Relaxed surfaces of TiC2Sc2 (P-3m1)

Miller indices refer to the conventional cell with roughly a = 3.2 Å, c = 7.7 Å. A slab's termination, or an adsorbate's site, needn't be the most stable one. Unless it was free, the lattice is the bulk crystal's, which may come from another functional.

A (0001) slab (4 C, 4 Sc and 2 Ti atoms, net moment 1.6 μB), relaxed in r2SCAN:
10
Lattice="3.2181 0 0 -1.6091 2.787 0 0 0 27.867" pbc="T T F"
Sc 0 1.858 7.494
C 1.609 0.929 8.638
Ti 0 0 9.933
C 0 1.858 11.16
Sc 1.609 0.929 12.374
Sc 0 1.858 15.493
C 1.609 0.929 16.707
Ti 0 0 17.934
C 0 1.858 19.229
Sc 1.609 0.929 20.373

A (01-13) slab (12 C, 12 Sc and 6 Ti atoms, net moment 1.6 μB), relaxed in r2SCAN:
30
Lattice="3.2181 0 0 -1.6091 11.6148 0 0 0 25.524" pbc="T T F"
Sc 0 2.864 7.467
C 1.609 1.441 7.762
Ti 0 0.045 8.188
Sc 1.609 8.624 8.333
C 0 10.05 8.289
Sc 1.609 5.045 9.378
C 0 3.541 9.564
Ti 1.609 2.035 9.951
C 0 0.436 10.194
Sc 0 10.528 10.449
Sc 0 7.06 11.273
C 1.609 5.549 11.528
Ti 0 4.031 11.823
C 1.609 2.47 12.068
Sc 0 0.976 12.337
Sc 1.609 9.055 13.187
C 0 7.561 13.456
Ti 1.609 5.999 13.701
C 0 4.482 13.996
Sc 1.609 2.971 14.251
Sc 0 11.118 15.075
C 1.609 9.594 15.33
Ti 0 7.996 15.573
C 1.609 6.49 15.96
Sc 0 4.986 16.146
Sc 0 1.407 17.191
C 0 11.596 17.235
Ti 1.609 9.986 17.336
C 0 8.59 17.762
Sc 1.609 7.167 18.057

A (10-14) slab (14 C, 14 Sc and 7 Ti atoms, net moment 1 μB), relaxed in r2SCAN:
35
Lattice="3.2181 0 0 0 13.7577 0 0 0 30.8512" pbc="T T F"
Sc 1.609 2.758 7.647
Sc 0 0.237 8.964
C 0 2.456 8.962
C 1.609 0.135 10.486
Ti 1.609 2.2 10.571
Sc 1.609 11.705 10.674
C 0 2.332 11.958
Ti 0 0.125 12.132
C 0 11.677 12.174
Sc 0 9.484 12.369
Sc 1.609 2.458 13.463
C 1.609 0.193 13.652
Ti 1.609 11.695 13.763
C 1.609 9.43 13.856
Sc 1.609 7.222 14.047
Sc 0 0.184 15.148
C 0 11.712 15.329
Ti 0 9.449 15.426
C 0 7.186 15.522
Sc 0 4.957 15.703
Sc 1.609 11.676 16.804
C 1.609 9.468 16.996
Ti 1.609 7.203 17.088
C 1.609 4.948 17.2
Sc 1.609 2.683 17.388
Sc 0 9.414 18.482
Ti 0 5.015 18.72
C 0 7.221 18.677
C 0 2.809 18.893
Sc 1.609 7.193 20.177
Ti 1.609 2.941 20.28
C 1.609 5.006 20.365
C 0 2.685 21.889
Sc 0 4.904 21.887
Sc 1.609 2.383 23.204
